Relaxed surfaces of LiScSb (P4/nmm)

Miller indices refer to the conventional cell with roughly a = 4.1 Å, c = 7.6 Å. A slab's termination, or an adsorbate's site, needn't be the most stable one. Unless it was free, the lattice is the bulk crystal's, which may come from another functional.

A (223) slab (20 Li, 20 Sb and 20 Sc atoms, net moment 0.4 μB), relaxed in r2SCAN+rVV10 with the first 20 atoms held:
60
Lattice="5.7177 0 0 2.8589 17.4681 0 0 0 27.9754" pbc="T T F"
Sb 5.718 2.866 11.808
Sb 2.859 15.616 12.431
Sc 5.718 10.134 12.623
Li 4.288 13.257 12.742
Li 7.147 13.257 12.742
Sc 5.718 16.381 12.862
Sb 2.859 10.898 13.054
Sb 2.859 6.18 13.676
Sc 5.718 0.698 13.868
Li 1.429 3.821 13.988
Li 4.288 3.821 13.988
Sc 5.718 6.945 14.107
Sb 2.859 1.462 14.299
Sb 5.718 14.212 14.922
Sc 2.859 8.73 15.113
Li 4.288 11.854 15.233
Li 7.147 11.854 15.233
Sc 2.859 14.977 15.352
Sb 5.718 9.495 15.544
Sb 5.718 4.777 16.167
Sb 5.718 1.236 7.302
Li 4.178 16.36 7.783
Li 7.257 16.36 7.783
Sc 2.859 1.723 8.074
Sb 2.859 9.183 8.6
Li 1.462 6.769 8.839
Li 4.256 6.769 8.839
Sc 5.718 3.494 9.042
Sb 2.859 4.383 9.142
Sc 5.718 9.675 9.35
Sb 5.718 17.02 9.954
Li 4.241 14.708 10.173
Li 7.194 14.708 10.173
Sc 5.718 0.287 10.31
Sc 2.859 11.484 10.273
Sb 5.718 12.357 10.418
Sb 5.718 7.539 11.202
Sc 2.859 2.144 11.348
Li 1.459 5.239 11.435
Li 4.258 5.239 11.435
Sc 2.859 8.376 11.579
Sc 5.718 16.746 16.406
Li 1.468 2.411 16.539
Li 4.25 2.411 16.539
Sc 2.859 5.489 16.607
Sb 5.718 0.11 16.771
Sb 2.859 12.776 17.569
Sc 5.718 7.317 17.722
Sc 5.718 13.664 17.687
Li 4.275 10.416 17.802
Li 7.161 10.416 17.802
Sb 2.859 8.083 17.974
Sc 2.859 15.455 18.64
Sb 2.859 3.291 18.836
Sc 5.718 4.083 18.948
Li 1.466 0.887 19.157
Li 4.252 0.887 19.157
Sb 5.718 15.951 19.375
Sc 2.859 6.052 19.916
Sb 5.718 6.351 20.559

A (001) slab (8 Li, 8 Sb and 8 Sc atoms), relaxed in r2SCAN+rVV10:
24
Lattice="4.043 0 0 0 8.0861 0 0 0 30.1177" pbc="T T F"
Li 1.011 1.074 7.508
Li 3.032 6.873 7.526
Sb 3.032 1.03 9.306
Sb 3.032 5.019 9.471
Sc 1.011 3.039 10.21
Sc 1.011 7.047 10.155
Sc 3.032 1.018 12.248
Sc 3.032 5.061 12.334
Sb 1.011 7.091 13.129
Sb 1.011 3.026 13.152
Li 1.011 1.013 15.052
Li 3.032 3.029 15.065
Li 1.011 5.05 15.066
Li 3.032 7.079 15.052
Sb 3.032 1.017 16.966
Sb 3.032 5.038 16.989
Sc 1.011 7.068 17.782
Sc 1.011 3.025 17.869
Sc 3.032 1.005 19.908
Sc 3.032 5.082 19.962
Sb 1.011 7.11 20.644
Sb 1.011 3.013 20.812
Li 3.032 2.97 22.61
Li 1.011 5.258 22.592

A (211) slab (24 Li, 24 Sb and 24 Sc atoms), relaxed in r2SCAN+rVV10:
72
Lattice="9.0405 0 0 1.8081 15.6415 0 0 0 25.049" pbc="T T F"
Li 5.666 0.941 7.388
Li 2.05 8.762 7.388
Sc 4.482 6.056 7.74
Sc 9.906 13.877 7.74
Sb 7.082 7.05 7.948
Sb 3.465 14.871 7.948
Sb 4.397 3.247 7.976
Sb 9.822 11.068 7.976
Li 8.723 1.29 8.26
Li 5.107 9.11 8.26
Li 2.439 1.645 9.037
Li 7.863 9.466 9.037
Sc 6.793 4.394 9.169
Sc 3.177 12.215 9.169
Sc 9.393 6.466 9.537
Sc 5.777 14.287 9.537
Sb 0.514 3.589 9.707
Sb 5.938 11.41 9.707
Sb 3.111 7.488 9.767
Sb 8.535 15.309 9.767
Li 4.991 1.811 10.291
Li 1.374 9.632 10.291
Sc 3.309 4.637 10.528
Sc 8.733 12.458 10.528
Sc 5.958 6.856 10.884
Sc 2.342 14.677 10.884
Li 7.707 2.006 11.088
Li 4.091 9.827 11.088
Sb 3.167 0.204 11.75
Sb 5.885 4.021 11.845
Sb 8.591 8.025 11.75
Sb 2.269 11.842 11.845
Li 1.364 2.214 11.925
Li 6.789 10.035 11.925
Sc 8.587 5.112 12.324
Sc 4.971 12.933 12.324
Sc 2.262 7.307 12.725
Sc 7.686 15.128 12.725
Li 4.06 2.384 13.124
Li 9.484 10.205 13.124
Sb 8.58 0.577 13.204
Sb 4.964 8.398 13.204
Sb 2.257 4.394 13.299
Sb 7.682 12.215 13.299
Li 6.758 2.592 13.961
Li 3.141 10.413 13.961
Sc 4.891 5.563 14.165
Sc 10.315 13.383 14.165
Sc 7.54 7.782 14.521
Sc 3.924 15.603 14.521
Li 0.434 2.787 14.757
Li 5.858 10.608 14.757
Sb 4.911 1.009 15.342
Sb 7.737 4.931 15.282
Sb 1.295 8.83 15.342
Sb 4.121 12.751 15.282
Sc 1.456 5.953 15.512
Sc 6.88 13.773 15.512
Sc 7.672 0.204 15.88
Sc 4.056 8.025 15.88
Li 2.986 2.953 16.012
Li 8.41 10.774 16.012
Li 5.742 3.308 16.789
Li 2.126 11.129 16.789
Sb 1.027 1.351 17.073
Sb 3.767 5.369 17.1
Sb 6.451 9.172 17.073
Sb 9.191 13.19 17.1
Sc 6.367 6.363 17.309
Sc 2.751 14.184 17.309
Li 8.799 3.657 17.661
Li 5.183 11.478 17.661

A (104) slab (24 Li, 24 Sb and 24 Sc atoms, net moment 0.5 μB), relaxed in r2SCAN+rVV10 with the first 36 atoms held:
72
Lattice="4.043 0 0 0 35.7454 0 0 0 27.8758" pbc="T T F"
Sc 1.011 1.141 11.82
Sb 3.032 3.344 11.753
Li 1.011 7.812 11.753
Sc 1.011 19.014 11.82
Sb 3.032 21.217 11.753
Li 1.011 25.685 11.753
Sc 3.032 12.654 12.547
Sc 3.032 30.527 12.547
Li 3.032 5.983 12.614
Sb 1.011 10.451 12.614
Li 3.032 23.856 12.614
Sb 1.011 28.324 12.614
Li 1.011 4.154 13.474
Sc 1.011 15.356 13.541
Sb 3.032 17.558 13.474
Li 1.011 22.027 13.474
Sc 1.011 33.228 13.541
Sb 3.032 35.431 13.474
Li 3.032 2.325 14.335
Sb 1.011 6.793 14.335
Sc 3.032 8.996 14.268
Li 3.032 20.197 14.335
Sb 1.011 24.666 14.335
Sc 3.032 26.868 14.268
Li 1.011 0.496 15.195
Sb 3.032 13.9 15.196
Li 1.011 18.368 15.195
Sb 3.032 31.773 15.196
Sc 1.011 11.697 15.262
Sc 1.011 29.57 15.262
Sc 3.032 5.337 15.989
Sc 3.032 23.21 15.989
Sb 1.011 3.135 16.056
Li 3.032 16.539 16.056
Sb 1.011 21.007 16.056
Li 3.032 34.412 16.056
Li 3.032 34.815 7.454
Li 1.011 15.254 8.262
Li 1.011 33.031 8.39
Sb 1.011 17.838 9.041
Sb 1.011 35.738 8.972
Li 3.032 13.328 9.3
Li 3.032 31.287 9.281
Sc 3.032 1.919 9.409
Sc 3.032 19.723 9.4
Li 1.011 11.574 10.119
Li 1.011 29.457 10.131
Sc 3.032 16.397 10.726
Sc 3.032 34.26 10.706
Li 3.032 9.761 10.932
Sb 1.011 14.199 10.905
Sb 1.011 32.07 10.929
Li 3.032 27.613 10.952
Sb 3.032 10.223 16.816
Sb 3.032 28.008 16.837
Li 1.011 32.567 16.911
Li 1.011 14.613 17.048
Sc 1.011 8.107 17.111
Sc 1.011 25.867 17.109
Sc 3.032 1.637 17.593
Sc 3.032 19.503 17.592
Sb 1.011 17.279 17.773
Li 3.032 30.471 17.763
Sb 1.011 35.162 17.784
Sb 3.032 6.544 18.56
Sb 3.032 24.372 18.6
Sc 1.011 4.447 18.762
Sc 1.011 22.285 18.761
Sc 1.011 1.062 20.071
Sc 1.011 18.904 20.072
Sb 3.032 2.936 20.307
Sb 3.032 20.774 20.321

A (104) slab (24 Li, 24 Sb and 24 Sc atoms), relaxed in r2SCAN+rVV10:
72
Lattice="4.043 0 0 0 35.7454 0 0 0 24.5" pbc="T T F"
Sb 1.011 11.081 7.542
Sb 1.011 28.954 7.542
Li 3.032 6.604 7.598
Sc 3.032 13.063 7.612
Li 3.032 24.476 7.598
Sc 3.032 30.936 7.612
Sb 3.032 0.097 8.407
Sb 3.032 17.969 8.407
Li 1.011 4.729 8.509
Sc 1.011 15.882 8.504
Li 1.011 22.602 8.509
Sc 1.011 33.755 8.504
Sc 3.032 9.596 9.053
Sc 3.032 27.469 9.053
Li 3.032 2.75 9.161
Sb 1.011 7.4 9.222
Li 3.032 20.623 9.161
Sb 1.011 25.273 9.222
Li 1.011 0.92 10.021
Li 1.011 18.793 10.021
Sb 3.032 14.383 10.187
Sb 3.032 32.255 10.187
Sc 1.011 12.174 10.262
Sc 1.011 30.046 10.262
Sc 3.032 5.791 10.795
Sc 3.032 23.664 10.795
Li 3.032 17.029 10.947
Li 3.032 34.902 10.947
Sb 1.011 3.601 11.007
Sb 1.011 21.473 11.007
Sb 3.032 10.639 11.785
Li 1.011 15.172 11.834
Sb 3.032 28.512 11.785
Li 1.011 33.044 11.834
Sc 1.011 8.498 11.935
Sc 1.011 26.371 11.935
Sc 3.032 2.058 12.565
Sc 3.032 19.931 12.565
Li 3.032 13.257 12.666
Sb 1.011 17.79 12.715
Li 3.032 31.13 12.666
Sb 1.011 35.662 12.715
Sb 3.032 6.955 13.493
Sb 3.032 24.828 13.493
Li 1.011 11.399 13.553
Li 1.011 29.272 13.553
Sc 1.011 4.765 13.705
Sc 1.011 22.637 13.705
Sc 3.032 16.255 14.238
Sc 3.032 34.128 14.238
Sb 1.011 14.046 14.313
Sb 1.011 31.919 14.313
Li 3.032 9.636 14.479
Li 3.032 27.508 14.479
Sb 3.032 3.156 15.278
Li 1.011 7.806 15.339
Sb 3.032 21.029 15.278
Li 1.011 25.678 15.339
Sc 1.011 0.96 15.447
Sc 1.011 18.833 15.447
Li 3.032 5.827 15.991
Sc 3.032 12.546 15.996
Li 3.032 23.7 15.991
Sc 3.032 30.419 15.996
Sb 1.011 10.459 16.093
Sb 1.011 28.332 16.093
Li 1.011 3.952 16.902
Sc 1.011 15.366 16.888
Li 1.011 21.825 16.902
Sc 1.011 33.238 16.888
Sb 3.032 17.348 16.958
Sb 3.032 35.22 16.958

A (211) slab (24 Li, 24 Sb and 24 Sc atoms), relaxed in r2SCAN+rVV10:
72
Lattice="9.0405 0 0 1.8081 15.6415 0 0 0 25.4547" pbc="T T F"
Sb 8.911 5.762 7.313
Sb 5.295 13.583 7.313
Li 6.872 7.53 7.519
Li 3.256 15.351 7.519
Sc 8.854 3.23 8.404
Sc 5.237 11.051 8.404
Li 4.221 0.287 8.48
Li 9.646 8.107 8.48
Sc 2.26 5.269 8.877
Sc 7.684 13.089 8.877
Sb 2.436 2.31 8.975
Sb 7.861 10.131 8.975
Sb 5.026 6.21 9.11
Sb 10.45 14.031 9.11
Li 6.88 0.46 9.652
Li 3.264 8.281 9.652
Sc 4.886 3.508 10.117
Sc 10.311 11.329 10.117
Sc 7.852 5.669 10.22
Sc 4.236 13.49 10.22
Li 0.544 0.689 10.332
Li 5.968 8.51 10.332
Sb 7.632 2.798 10.922
Sb 4.016 10.619 10.922
Sb 1.393 6.797 11.109
Sb 6.818 14.617 11.109
Li 3.196 0.99 11.348
Li 8.62 8.811 11.348
Sc 1.407 3.844 11.56
Sc 6.832 11.665 11.56
Sc 4.078 6.016 12.025
Sc 9.502 13.836 12.025
Li 5.871 1.206 12.395
Li 2.255 9.026 12.395
Sb 6.816 7.149 12.598
Sb 3.2 14.97 12.598
Sb 4.033 3.18 12.856
Sb 9.457 11 12.856
Li 8.594 1.302 13.059
Li 4.978 9.123 13.059
Sc 6.771 4.313 13.43
Sc 3.154 12.134 13.43
Sc 9.441 6.485 13.895
Sc 5.825 14.305 13.895
Li 2.228 1.518 14.107
Li 7.652 9.339 14.107
Sb 0.415 3.532 14.346
Sb 5.839 11.353 14.346
Sb 3.217 7.531 14.533
Sb 8.641 15.351 14.533
Li 4.88 1.819 15.123
Li 1.264 9.64 15.123
Sc 2.996 4.659 15.235
Sc 8.421 12.48 15.235
Sc 5.962 6.821 15.338
Sc 2.346 14.642 15.338
Li 7.585 2.048 15.802
Li 3.968 9.869 15.802
Sb 5.822 4.119 16.345
Sb 2.206 11.94 16.345
Sb 2.988 0.198 16.479
Sb 8.412 8.019 16.479
Sc 8.589 5.06 16.578
Sc 4.973 12.881 16.578
Li 1.203 2.221 16.975
Li 6.627 10.042 16.975
Sc 1.995 7.099 17.05
Sc 7.419 14.919 17.05
Li 3.977 2.799 17.936
Li 9.401 10.62 17.936
Sb 1.937 4.567 18.142
Sb 7.361 12.387 18.142
